Relaxed structures: Zn0.1875Cd0.8125Se/Zn0.25Cd0.125Mg0.625Se on InP(001)

Each layer is strained to the substrate's lattice, and an alloy is one quasirandom cell.

A superlattice of the two layers (Cd24Mg13Se48Zn11), relaxed in r2SCAN:
96
Lattice="8.3226 0 0 0 8.3226 0 0 0 36.3079" pbc="T T T"
Cd 8.304 4.162 0.713
Cd 4.175 0.003 0.825
Zn 8.293 0.006 0.783
Cd 4.184 4.158 0.773
Se 1.941 0.013 2.245
Se 2.057 4.152 2.325
Se 6.37 8.315 2.296
Se 6.27 4.164 2.373
Cd 1.992 2.059 3.917
Cd 6.328 2.056 3.935
Cd 1.992 6.265 3.896
Cd 6.328 6.261 3.945
Se 4.155 2.071 5.408
Se 4.147 6.248 5.404
Se 0.006 2.073 5.665
Se 0.014 6.236 5.661
Zn 0.005 4.154 7.014
Cd 4.159 4.16 7.004
Zn 0.005 8.314 7.009
Cd 4.159 8.319 7.008
Se 1.965 4.156 8.483
Se 6.359 4.157 8.478
Se 1.969 8.319 8.467
Se 6.355 8.318 8.461
Cd 2.012 2.067 10.09
Cd 6.312 2.067 10.089
Cd 2.012 6.247 10.088
Cd 6.311 6.247 10.087
Se 4.16 2.094 11.608
Se 4.161 6.223 11.605
Se 0.002 1.982 11.796
Se 0.001 6.333 11.792
Cd 4.154 4.161 13.244
Zn 0.005 8.316 13.23
Cd 4.155 8.318 13.201
Cd 0.004 4.159 13.286
Se 6.348 -0.001 14.671
Se 1.973 8.312 14.693
Se 2.093 4.171 14.888
Se 6.227 4.161 14.867
Cd 2.044 2.01 16.388
Cd 6.275 2.009 16.376
Cd 2.041 6.314 16.424
Cd 6.273 6.314 16.376
Se 4.165 1.952 17.949
Se 8.314 2.024 18.044
Se 4.18 6.388 17.968
Se 8.291 6.308 18.067
Zn 4.188 0.024 19.447
Cd 4.19 4.16 19.394
Zn 8.294 0.02 19.452
Mg 8.292 4.154 19.463
Se 2.088 8.275 20.751
Se 6.232 0.063 20.858
Se 2.047 4.222 20.909
Se 6.267 4.106 21.015
Cd 2.093 2.034 22.364
Zn 6.221 2.043 22.354
Mg 2.096 6.293 22.366
Mg 6.231 6.286 22.364
Se 8.207 2.073 23.813
Se 0.003 6.248 23.813
Se 4.268 2.012 23.866
Se 4.164 6.294 23.867
Mg 4.177 4.157 25.303
Mg 8.307 4.163 25.289
Zn 4.188 8.309 25.278
Mg 8.313 8.32 25.274
Se 2.141 0.007 26.673
Se 6.196 8.314 26.704
Se 2.078 4.161 26.775
Se 6.245 4.164 26.801
Mg 2.087 2.044 28.218
Mg 6.239 2.041 28.222
Mg 2.087 6.285 28.227
Mg 6.239 6.277 28.231
Se 0.001 2.021 29.702
Se 4.164 1.992 29.697
Se 4.173 6.347 29.71
Se 8.313 6.303 29.717
Zn 4.185 0.02 31.148
Zn 8.301 0.013 31.127
Mg 8.304 4.151 31.135
Cd 4.193 4.16 31.201
Se 2.077 8.272 32.446
Se 6.248 0.052 32.542
Se 6.331 4.104 32.748
Se 2.003 4.223 32.651
Cd 2.051 2.016 34.074
Zn 6.273 2.016 34.052
Mg 2.053 6.311 34.085
Mg 6.268 6.299 34.077
Se 4.278 2.06 35.485
Se 4.162 6.261 35.497
Se 8.206 1.943 35.582
Se 8.318 6.388 35.593
